Relaxed point defects in GeTiSr2O6 (Fm-3m)

Each is one defect in a periodic cell, named by the atoms that it adds and removes. Nearby atoms may have rearranged, and its site needn't be the most stable one. Unless it was free, the lattice is the bulk crystal's, which may come from another functional.

One interstitial Au atom (AuGe8O48Sr16Ti8, charge +3), loosely relaxed in r2SCAN:
81
Lattice="-7.7046 0 7.7046 0 7.7046 7.7046 -7.7046 7.7046 0" pbc="T T T"
Sr -1.926 1.928 1.836
O -3.891 3.885 1.868
O -7.681 7.673 1.869
Sr -5.78 5.782 1.976
O -3.889 1.895 3.753
O -5.81 3.864 3.826
Ti -3.896 3.894 3.808
O -1.898 3.89 3.762
O -7.686 5.744 3.829
O -3.868 5.807 3.83
O -9.661 7.662 3.753
Ti -7.658 7.656 3.812
O -5.748 7.683 3.83
O -7.662 9.658 3.761
Ge -7.69 3.864 3.884
Ge -3.866 7.688 3.883
Sr -9.634 9.624 5.126
Sr -5.774 1.949 5.749
Sr -9.612 5.785 5.749
Sr -1.947 5.778 5.749
Sr -5.78 9.615 5.748
O -3.847 3.843 5.781
O -7.676 3.882 5.768
Sr -5.779 5.772 5.765
O -11.517 7.747 5.756
O -7.706 7.706 5.781
O -3.888 7.674 5.765
O -7.747 11.518 5.754
O -7.704 1.897 7.704
Ti -7.711 3.844 7.704
O -5.764 3.847 7.708
O -9.657 3.852 7.702
Ge -3.949 3.948 7.703
O -11.559 5.752 7.702
O -7.709 5.792 7.707
O -3.849 5.763 7.7
Ti -11.678 7.582 7.706
Ge -7.607 7.606 7.705
O -13.507 7.7 7.703
O -9.553 7.662 7.709
O -5.793 7.707 7.701
Ti -3.846 7.71 7.703
O -1.899 7.701 7.704
Ge -0.019 7.721 7.705
Au -9.633 9.631 7.704
O -7.663 9.553 7.699
O -11.601 9.708 7.707
O -3.852 9.656 7.704
Ge -3.832 11.536 7.703
O -9.709 11.599 7.697
O -5.754 11.558 7.705
Ti -7.582 11.676 7.702
O -7.701 13.506 7.704
O -7.669 3.879 9.642
Sr -5.779 5.784 9.643
O -7.713 7.713 9.625
O -3.877 7.669 9.639
O -11.555 11.555 9.626
Sr -9.609 5.774 9.659
O -11.512 7.74 9.653
Sr -13.479 9.641 9.66
Sr -5.781 9.603 9.659
O -7.744 11.511 9.651
Sr -9.647 13.472 9.659
Sr -9.628 9.634 10.28
Ge -7.69 3.864 11.525
Ge -3.866 7.688 11.523
O -7.688 5.745 11.576
O -9.658 7.663 11.646
Ti -7.66 7.657 11.601
O -5.746 7.688 11.579
O -11.598 9.598 11.645
O -13.513 11.574 11.576
Ti -11.602 11.6 11.595
O -11.574 13.512 11.58
O -7.666 9.657 11.654
O -9.6 11.595 11.655
Sr -13.481 13.476 13.432
O -7.664 7.668 13.538
O -11.582 11.584 13.538
Sr -9.632 9.627 13.571

One interstitial Au atom (AuGe8O48Sr16Ti8, charge +1), loosely relaxed in r2SCAN:
81
Lattice="-7.7046 0 7.7046 0 7.7046 7.7046 -7.7046 7.7046 0" pbc="T T T"
Ge -3.869 3.87 0.009
Sr -2.046 1.927 1.935
O -3.87 3.779 1.893
Sr -5.78 5.817 1.935
O -7.808 7.627 1.908
O -3.836 5.822 3.736
O -3.892 1.895 3.944
Ge -7.689 3.862 3.868
O -5.807 3.925 3.869
Ti -3.866 3.889 3.859
O -1.923 3.868 3.875
Ge -0.041 3.863 3.868
O -7.776 5.74 3.913
O -9.697 7.699 3.882
Ti -7.759 7.652 3.899
O -5.801 7.7 3.868
O -7.813 9.656 3.868
Ge -3.865 7.692 3.958
Sr -5.826 1.944 5.755
O -7.744 3.822 5.753
O -3.867 4.082 5.756
Sr -9.655 5.785 5.782
Sr -5.802 5.774 5.786
Sr -1.934 5.784 5.774
O -11.578 7.544 5.758
O -3.866 7.473 5.798
O -7.741 7.714 5.816
Sr -9.6 9.639 5.752
Sr -5.838 9.628 5.815
O -7.705 11.545 5.754
O -11.551 9.709 7.211
Ge -3.872 3.883 7.594
Ti -11.569 7.72 7.621
O -3.838 9.661 7.623
O -7.866 1.896 7.725
O -5.794 3.795 7.705
O -9.694 3.923 7.686
Ti -7.76 3.896 7.674
O -7.708 5.808 7.657
O -1.924 7.631 7.693
Ge -7.689 7.69 7.699
O -5.808 7.7 7.683
Ti -3.864 7.672 7.696
Ge -0.046 7.689 7.701
O -7.638 9.602 7.701
O -9.653 11.565 7.699
Ti -7.688 11.604 7.674
O -5.749 11.561 7.69
O -7.667 13.515 7.656
O -3.907 5.748 7.794
O -11.605 5.79 7.805
O -9.608 7.737 7.754
O -13.536 7.799 7.756
Sr -9.656 5.805 9.639
Sr -5.78 5.758 9.635
O -7.641 7.629 9.609
Sr -14.128 9.61 9.635
Sr -9.02 9.617 9.65
Sr -5.689 9.624 9.631
Au -11.567 9.696 9.627
O -11.578 11.685 9.557
Sr -9.663 13.453 9.635
O -7.788 3.92 9.664
O -11.564 7.683 9.726
O -3.866 7.768 9.672
O -7.641 11.625 9.661
O -13.533 11.513 11.522
O -9.608 11.461 11.522
O -11.544 13.481 11.499
O -7.718 5.745 11.616
O -5.746 7.643 11.595
Ti -7.678 7.654 11.605
O -9.636 7.755 11.568
O -7.572 9.657 11.552
Ge -11.573 15.39 11.56
Ti -11.571 11.545 11.651
O -11.59 9.545 12.068
O -7.692 7.729 13.524
Sr -9.612 9.614 13.517
O -11.565 11.719 13.526
Sr -13.487 13.47 13.492

One interstitial Au atom (AuGe8O48Sr16Ti8, charge -1), loosely relaxed in r2SCAN:
81
Lattice="-7.7046 0 7.7046 0 7.7046 7.7046 -7.7046 7.7046 0" pbc="T T T"
Sr -1.878 1.969 1.914
O -3.764 3.928 1.855
Sr -5.828 5.813 1.896
O -7.725 7.69 1.862
O -3.811 1.948 3.806
O -5.77 3.853 3.78
Ti -3.831 3.93 3.841
O -7.698 5.722 3.785
O -3.929 5.834 3.821
O -9.695 7.688 3.794
O -5.747 7.733 3.79
Ti -7.72 7.773 3.779
O -7.744 9.592 3.774
O -1.87 4 3.85
Sr -5.844 1.96 5.706
O -7.729 3.829 5.666
Sr -9.589 5.775 5.684
Sr -5.847 5.773 5.684
O -7.713 7.68 5.713
O -3.862 7.742 5.711
O -11.59 7.774 5.709
Sr -9.618 9.658 5.693
Sr -5.814 9.653 5.698
O -7.725 11.267 5.74
O -3.869 3.888 5.765
Sr -2.13 5.804 5.889
O -5.772 7.649 7.529
Ge -7.709 7.653 7.532
O -9.663 7.804 7.538
O -9.661 3.805 7.619
Ge -11.519 3.901 7.646
O -5.775 3.961 7.612
O -11.464 5.791 7.636
O -7.798 5.785 7.585
Ti -11.552 7.775 7.644
Ti -3.87 7.773 7.648
O -7.617 9.648 7.582
O -3.894 9.709 7.642
Ti -7.717 11.545 7.605
O -7.638 1.915 7.737
Ti -7.717 3.836 7.723
Ge -3.912 3.899 7.651
O -3.823 5.787 7.695
O -13.504 7.648 7.721
Ge -0.007 7.71 7.703
O -1.93 7.781 7.722
O -11.677 9.712 7.677
O -9.715 11.531 7.679
O -5.708 11.669 7.689
O -7.783 13.522 7.714
Sr -9.756 5.834 9.505
Sr -5.663 5.838 9.489
O -7.719 3.702 9.589
O -11.503 7.75 9.626
O -3.934 7.774 9.627
Sr -13.561 9.668 9.631
Sr -9.967 9.869 9.576
Sr -5.478 9.906 9.565
O -7.706 11.542 9.6
O -11.674 11.616 9.563
Sr -9.61 13.514 9.599
Au -7.733 8.423 9.698
O -7.707 5.865 10.562
Ge -11.554 7.734 11.527
Ge -3.883 7.746 11.523
O -11.583 9.642 11.521
O -7.742 9.673 11.525
Ge -7.721 11.54 11.479
Ti -11.609 11.634 11.546
O -9.668 11.599 11.463
O -13.567 11.654 11.549
O -11.561 13.544 11.523
Ge -7.714 4.232 11.562
O -9.674 7.616 11.629
O -5.773 7.66 11.632
Ti -7.708 7.33 11.839
O -7.697 5.726 12.743
Sr -9.601 9.652 13.4
O -11.554 11.591 13.459
O -7.728 7.971 13.613
Sr -13.269 13.515 13.591

One interstitial Au atom (AuGe8O48Sr16Ti8, atomic moments summing to 0.9 μB), loosely relaxed in r2SCAN:
81
Lattice="-7.7046 0 7.7046 0 7.7046 7.7046 -7.7046 7.7046 0" pbc="T T T"
Ge -0.014 0.012 0.003
Sr -1.891 1.961 1.912
O -3.759 3.878 1.878
Sr -5.795 5.812 1.903
O -7.7 7.618 1.875
O -7.707 9.664 3.707
O -5.785 3.887 3.787
O -3.872 5.828 3.81
O -9.679 7.727 3.779
Ti -7.715 7.715 3.784
O -5.758 7.708 3.839
O -3.847 1.928 3.878
Ti -3.822 3.914 3.885
O -1.907 3.869 3.879
O -7.725 5.75 3.89
Ge -7.718 11.576 3.891
Sr -5.829 1.935 5.732
O -7.709 3.745 5.702
Sr -9.64 5.775 5.705
Sr -5.792 5.759 5.709
O -11.561 7.697 5.727
O -3.834 7.701 5.728
O -7.747 7.792 5.691
O -3.877 3.917 5.789
Sr -9.643 9.64 5.759
Sr -5.789 9.645 5.756
O -7.706 11.324 5.766
Sr -2.001 5.799 5.863
O -7.72 5.782 7.453
Ge -7.714 7.62 7.484
O -5.782 7.675 7.54
O -9.659 3.879 7.635
O -9.653 7.683 7.604
O -11.606 9.69 7.641
O -7.706 9.679 7.569
O -3.838 9.695 7.641
O -7.723 13.522 7.609
Ge -11.534 3.892 7.664
Ti -7.717 3.866 7.709
O -5.773 3.881 7.668
Ge -3.895 3.886 7.668
O -11.575 5.774 7.706
O -3.846 5.772 7.71
O -13.521 7.715 7.694
Ti -11.568 7.726 7.655
Ti -3.861 7.73 7.665
O -9.705 11.572 7.707
Ti -7.718 11.565 7.684
O -5.72 11.594 7.732
O -7.714 1.922 7.826
O -1.919 7.722 7.756
Sr -9.798 5.764 9.571
Sr -5.629 5.758 9.561
O -11.566 7.768 9.641
O -3.922 7.774 9.641
Au -7.703 8.641 9.56
Sr -13.541 9.65 9.615
Sr -10.051 9.825 9.628
Sr -5.385 9.85 9.626
O -11.656 11.578 9.58
O -7.715 11.652 9.632
Sr -9.634 13.495 9.615
O -7.727 3.954 9.667
O -7.707 6.573 10.071
Ge -11.559 7.727 11.548
Ge -3.877 7.726 11.545
O -7.698 9.673 11.487
Ge -7.716 11.549 11.514
O -13.532 11.603 11.55
O -9.647 11.567 11.512
O -11.542 13.533 11.505
O -9.678 7.712 11.575
O -5.762 7.677 11.648
O -11.61 9.636 11.578
Ti -11.615 11.618 11.584
Ti -7.711 7.465 11.714
O -7.731 5.645 12.184
Sr -9.611 9.632 13.433
O -11.568 11.625 13.487
O -7.753 7.87 13.592
Sr -13.44 13.484 13.565

One interstitial Au atom (AuGe8O48Sr16Ti8, charge +2, atomic moments summing to 0.9 μB), loosely relaxed in r2SCAN:
81
Lattice="-7.7046 0 7.7046 0 7.7046 7.7046 -7.7046 7.7046 0" pbc="T T T"
Sr -1.925 1.928 1.831
O -3.892 3.888 1.87
Sr -5.779 5.783 1.948
O -7.679 7.674 1.87
O -3.889 1.897 3.75
O -5.813 3.862 3.823
Ti -3.897 3.895 3.811
O -1.901 3.889 3.76
O -7.687 5.742 3.824
O -3.867 5.809 3.83
O -9.659 7.662 3.751
Ti -7.658 7.656 3.813
O -5.746 7.684 3.829
O -7.663 9.656 3.761
Ge -7.693 3.861 3.883
Ge -3.863 7.691 3.881
Sr -9.633 9.624 5.143
O -11.512 7.753 5.75
O -7.752 11.513 5.747
Sr -5.775 1.943 5.764
O -3.854 3.847 5.772
O -7.676 3.885 5.766
Sr -9.618 5.787 5.764
Sr -5.776 5.77 5.769
Sr -1.941 5.778 5.763
O -7.701 7.697 5.773
O -3.888 7.675 5.762
Sr -5.783 9.622 5.762
O -7.695 1.892 7.702
O -9.662 3.861 7.703
Ti -7.703 3.852 7.704
O -5.772 3.888 7.709
Ge -3.934 3.933 7.703
O -11.58 5.761 7.701
O -7.666 5.783 7.707
O -3.891 5.771 7.7
O -9.541 7.542 7.711
Ti -11.638 7.622 7.705
Ge -7.622 7.621 7.704
O -13.498 7.678 7.702
O -5.785 7.666 7.698
Ti -3.854 7.702 7.703
O -1.894 7.694 7.704
Ge -0.005 7.708 7.704
O -7.543 9.541 7.7
Au -9.631 9.629 7.704
O -11.717 9.717 7.708
O -3.862 9.662 7.706
Ti -7.623 11.636 7.703
O -5.763 11.58 7.705
Ge -3.846 11.551 7.703
O -9.72 11.716 7.695
O -7.681 13.497 7.706
O -7.669 3.878 9.645
Sr -9.616 5.776 9.645
Sr -5.779 5.782 9.637
O -7.703 7.705 9.634
O -3.879 7.668 9.641
Sr -13.478 9.636 9.645
Sr -5.783 9.61 9.644
O -11.559 11.561 9.635
Sr -9.642 13.471 9.644
O -11.508 7.744 9.661
O -7.75 11.505 9.657
Sr -9.628 9.634 10.263
Ge -7.693 3.861 11.526
Ge -3.863 7.691 11.524
O -7.689 5.743 11.577
O -9.655 7.664 11.647
Ti -7.66 7.657 11.597
O -5.743 7.69 11.583
O -11.599 9.601 11.646
O -13.515 11.574 11.578
Ti -11.603 11.601 11.594
O -11.574 13.515 11.583
O -7.668 9.655 11.657
O -9.602 11.595 11.657
O -7.663 7.666 13.537
O -11.583 11.584 13.537
Sr -13.482 13.476 13.459
Sr -9.632 9.626 13.577
